Relaxed surfaces of YCoC6N6 (P63/mmc)

Miller indices refer to the conventional cell with roughly a = 7.3 Å, c = 12.8 Å. A slab's termination, or an adsorbate's site, needn't be the most stable one. Unless it was free, the lattice is the bulk crystal's, which may come from another functional.

A (11-20) slab (36 C, 6 Co, 36 N and 6 Y atoms), relaxed in LDA:
84
Lattice="12.6538 0 0 0 12.8122 0 0 0 27.3353" pbc="T T F"
C 5.981 0.574 8.733
C 5.981 5.832 8.733
C 6.673 6.98 8.733
C 6.673 12.238 8.733
N 5.367 1.574 8.825
N 5.367 4.832 8.825
N 7.287 7.98 8.825
N 7.287 11.238 8.825
N 2.415 1.716 9.965
N 2.415 4.69 9.965
N 10.239 8.122 9.965
N 10.239 11.096 9.965
C 1.459 1.047 10.082
Y 4.136 3.203 10.075
C 1.459 5.359 10.082
C 11.194 7.453 10.082
Y 8.518 9.609 10.075
C 11.194 11.765 10.082
Co 0 0 10.196
Co 0 6.406 10.196
C 11.748 1.198 11.136
C 11.748 5.208 11.136
C 0.906 7.604 11.136
C 0.906 11.614 11.136
N 5.022 1.766 11.643
N 5.022 4.64 11.643
N 7.631 8.172 11.643
N 7.631 11.046 11.643
N 11.259 1.814 12
N 11.259 4.592 12
N 1.395 8.22 12
N 1.395 10.998 12
C 5.538 1.06 12.407
C 5.538 5.346 12.407
C 7.116 7.467 12.407
C 7.116 11.752 12.407
Co 6.327 0 13.668
C 7.783 1.093 13.668
N 8.704 1.792 13.668
Y 10.522 3.203 13.668
N 8.704 4.614 13.668
C 7.783 5.313 13.668
Co 6.327 6.406 13.668
C 4.87 7.499 13.668
N 3.949 8.198 13.668
Y 2.132 9.609 13.668
N 3.949 11.02 13.668
C 4.87 11.719 13.668
C 5.538 1.06 14.928
C 5.538 5.346 14.928
C 7.116 7.467 14.928
C 7.116 11.752 14.928
N 11.259 1.814 15.335
N 11.259 4.592 15.335
N 1.395 8.22 15.335
N 1.395 10.998 15.335
N 5.022 1.766 15.693
N 5.022 4.64 15.693
N 7.631 8.172 15.693
N 7.631 11.046 15.693
C 11.748 1.198 16.199
C 11.748 5.208 16.199
C 0.906 7.604 16.199
C 0.906 11.614 16.199
Co 0 0 17.139
Co 0 6.406 17.139
C 1.459 1.047 17.253
Y 4.136 3.203 17.26
C 1.459 5.359 17.253
C 11.194 7.453 17.253
Y 8.518 9.609 17.26
C 11.194 11.765 17.253
N 2.415 1.716 17.37
N 2.415 4.69 17.37
N 10.239 8.122 17.37
N 10.239 11.096 17.37
N 5.367 1.574 18.51
N 5.367 4.832 18.51
N 7.287 7.98 18.51
N 7.287 11.238 18.51
C 5.981 0.574 18.603
C 5.981 5.832 18.603
C 6.673 6.98 18.603
C 6.673 12.238 18.603

A (10-10) slab (24 C, 4 Co, 24 N and 4 Y atoms), relaxed in LDA:
56
Lattice="7.3057 0 0 0 12.8122 0 0 0 26.4687" pbc="T T F"
N 3.653 1.23 7.396
N 3.653 5.176 7.396
Y 0 9.609 8.188
C 3.653 0.793 8.47
C 3.653 5.613 8.47
N 1.501 8.165 8.929
N 5.805 8.165 8.929
N 1.501 11.053 8.929
N 5.805 11.053 8.929
C 2.348 7.52 9.403
C 4.957 7.52 9.403
C 2.348 11.699 9.403
C 4.957 11.699 9.403
Co 3.653 6.498 10.106
Co 3.653 12.721 10.106
C 2.379 1.043 10.765
C 4.926 1.043 10.765
C 2.379 5.363 10.765
C 4.926 5.363 10.765
N 1.569 1.752 11.194
N 5.737 1.752 11.194
N 1.569 4.654 11.194
N 5.737 4.654 11.194
C 3.653 7.486 11.656
C 3.653 11.733 11.656
Y 0 3.203 12.06
N 3.653 8.156 12.603
N 3.653 11.062 12.603
N 0 1.75 13.866
N 0 4.656 13.866
Y 3.653 9.609 14.409
C 0 1.08 14.813
C 0 5.326 14.813
N 2.084 8.158 15.274
N 5.222 8.158 15.274
N 2.084 11.06 15.274
N 5.222 11.06 15.274
C 1.274 7.449 15.704
C 6.032 7.449 15.704
C 1.274 11.769 15.704
C 6.032 11.769 15.704
Co 0 0.092 16.362
Co 0 6.315 16.362
C 1.304 1.114 17.065
C 6.001 1.114 17.065
C 1.304 5.292 17.065
C 6.001 5.292 17.065
N 2.152 1.759 17.54
N 5.154 1.759 17.54
N 2.152 4.647 17.54
N 5.154 4.647 17.54
C 0 7.199 17.999
C 0 12.019 17.999
Y 3.653 3.203 18.281
N 0 7.636 19.072
N 0 11.582 19.072

A (10-12) slab (36 C, 6 Co, 36 N and 6 Y atoms), relaxed in LDA:
84
Lattice="7.3057 0 0 0 18.0075 0 0 0 30.2083" pbc="T T F"
N 3.653 0.591 7.602
N 2.062 9.135 8.406
N 5.244 9.135 8.406
C 3.653 0.459 8.753
C 1.281 9.159 9.263
C 6.024 9.159 9.263
N 0 12.22 10.052
Y 0 14.471 10.051
N 1.683 15.978 10.112
N 5.622 15.978 10.112
C 0 11.062 10.274
C 2.412 16.871 10.312
C 4.893 16.871 10.312
Co 3.653 0.177 10.588
Co 0 9.268 10.602
C 2.361 1.502 10.749
C 4.944 1.502 10.749
C 0 7.424 10.703
N 0 6.253 10.79
N 1.569 2.35 10.852
N 5.737 2.35 10.852
Y 0 4.038 11.353
C 1.291 9.409 11.881
C 6.014 9.409 11.881
N 0 14.337 12.222
C 3.653 17.893 12.414
N 2.083 9.522 12.727
N 5.223 9.522 12.727
N 1.519 4.313 13.035
N 5.787 4.313 13.035
C 0 14.067 13.352
N 3.653 17.695 13.557
C 2.35 4.453 13.834
C 4.956 4.453 13.834
Y 3.653 9.891 14.311
N 3.653 7.612 14.628
N 2.13 11.612 14.718
N 5.176 11.612 14.718
C 3.653 6.469 14.807
C 1.303 12.41 14.856
C 6.003 12.41 14.856
Co 3.653 4.67 15.104
Co 0 13.674 15.104
C 3.653 2.871 15.401
C 1.303 14.938 15.353
C 6.003 14.938 15.353
N 2.13 15.735 15.49
N 5.176 15.735 15.49
N 3.653 1.728 15.58
Y 3.653 17.456 15.897
C 2.35 4.887 16.374
C 4.956 4.887 16.374
N 3.653 9.653 16.651
C 0 13.28 16.857
N 1.519 5.027 17.173
N 5.787 5.027 17.173
N 2.083 17.826 17.481
N 5.223 17.826 17.481
C 3.653 9.454 17.795
N 0 13.01 17.986
C 1.291 17.939 18.327
C 6.014 17.939 18.327
Y 0 5.302 18.855
N 0 3.087 19.418
N 1.569 6.99 19.356
N 5.737 6.99 19.356
C 0 1.916 19.505
C 2.361 7.838 19.459
C 4.944 7.838 19.459
Co 0 0.072 19.606
Co 3.653 9.163 19.62
C 2.412 10.477 19.896
C 4.893 10.477 19.896
C 0 16.285 19.934
N 1.683 11.369 20.096
N 5.622 11.369 20.096
Y 0 12.876 20.157
N 0 15.128 20.156
C 1.281 0.181 20.945
C 6.024 0.181 20.945
C 3.653 8.881 21.455
N 2.062 0.204 21.802
N 5.244 0.204 21.802
N 3.653 8.749 22.607

A (11-22) slab (48 C, 8 Co, 48 N and 8 Y atoms), relaxed in LDA with the first 40 atoms held:
112
Lattice="12.6538 0 0 0 14.7487 0 0 0 27.5081" pbc="T T F"
C 11.91 4.004 11.416
C 7.071 11.378 11.416
N 10.233 7.086 11.69
N 8.748 14.46 11.69
N 11.443 3.006 11.777
N 7.537 10.38 11.777
Y 10.545 0.973 12.41
C 5.583 3.47 12.351
Y 8.436 8.347 12.41
C 0.744 10.845 12.351
C 0.744 5.85 12.469
C 5.583 13.225 12.469
N 7.537 6.315 13.042
N 11.443 13.689 13.042
N 8.748 2.235 13.129
N 10.233 9.609 13.129
C 7.071 5.317 13.404
C 11.91 12.691 13.404
C 7.814 2.832 13.47
N 1.21 6.047 13.512
C 11.166 10.207 13.47
N 5.116 13.422 13.512
Co 6.327 3.756 13.996
Co 0 11.13 13.996
N 11.443 1.464 14.481
C 4.84 4.679 14.523
N 7.537 8.838 14.481
C 1.487 12.053 14.523
C 5.583 2.194 14.589
C 0.744 9.569 14.589
N 3.906 5.276 14.864
N 2.421 12.651 14.864
N 5.116 1.196 14.951
N 1.21 8.571 14.951
C 11.91 1.661 15.524
C 7.071 9.035 15.524
C 7.071 4.041 15.642
Y 2.109 6.538 15.583
C 11.91 11.415 15.642
Y 4.218 13.912 15.583
N 11.484 5.058 8.101
Co 5.797 6.983 8.13
N 7.497 12.432 8.101
Co 0.53 14.358 8.13
C 1.521 1.088 8.178
N 2.43 1.825 8.243
C 5.989 5.212 8.241
C 4.806 8.462 8.178
N 3.897 9.199 8.243
C 0.338 12.586 8.241
N 5.7 4.072 8.294
N 0.626 11.446 8.294
C 11.932 5.254 9.152
C 7.049 12.629 9.152
Y 4.201 2.758 9.3
Y 2.126 10.132 9.3
C 12.316 0.035 9.556
C 6.664 7.41 9.556
N 5.057 0.702 9.798
N 1.27 8.076 9.798
N 2.486 4.079 10.035
N 3.841 11.453 10.035
C 0.767 7.1 10.187
C 5.56 14.475 10.187
C 1.514 4.649 10.327
C 4.813 12.023 10.327
N 11.705 0.36 10.501
N 7.276 7.734 10.501
Co 0.018 5.566 10.829
Co 6.309 12.94 10.829
N 5.072 3.259 11.334
C 11.164 6.489 11.331
N 1.255 10.634 11.334
C 7.816 13.864 11.331
N 1.371 4.502 16.326
N 4.956 11.876 16.326
N 2.518 0.417 16.445
N 3.808 7.791 16.445
C 0.878 3.492 16.615
C 5.449 10.866 16.615
C 1.561 1.02 16.705
N 7.595 4.248 16.66
C 4.766 8.394 16.705
N 11.386 11.622 16.66
Co 0.064 1.952 17.152
N 0.383 7.021 17.232
Co 6.263 9.327 17.152
N 5.944 14.396 17.232
C 11.307 2.991 17.579
C 7.674 10.365 17.579
C 12.016 0.395 17.768
N 10.433 3.73 17.782
C 6.964 7.77 17.768
N 8.548 11.104 17.782
C 12.116 7.289 17.879
C 6.865 14.663 17.879
N 7.373 6.742 18.129
N 11.608 14.116 18.129
Y 8.714 4.946 18.533
Y 10.266 12.321 18.533
C 8.04 0.156 18.686
C 10.941 7.53 18.686
C 0.771 2.243 18.845
C 5.555 9.618 18.845
N 10.086 6.624 18.924
N 8.894 13.998 18.924
C 8.135 1.542 19.108
C 10.846 8.916 19.108
N 8.239 2.677 19.331
N 10.742 10.052 19.331
N 1.194 2.433 19.908
N 5.133 9.807 19.908
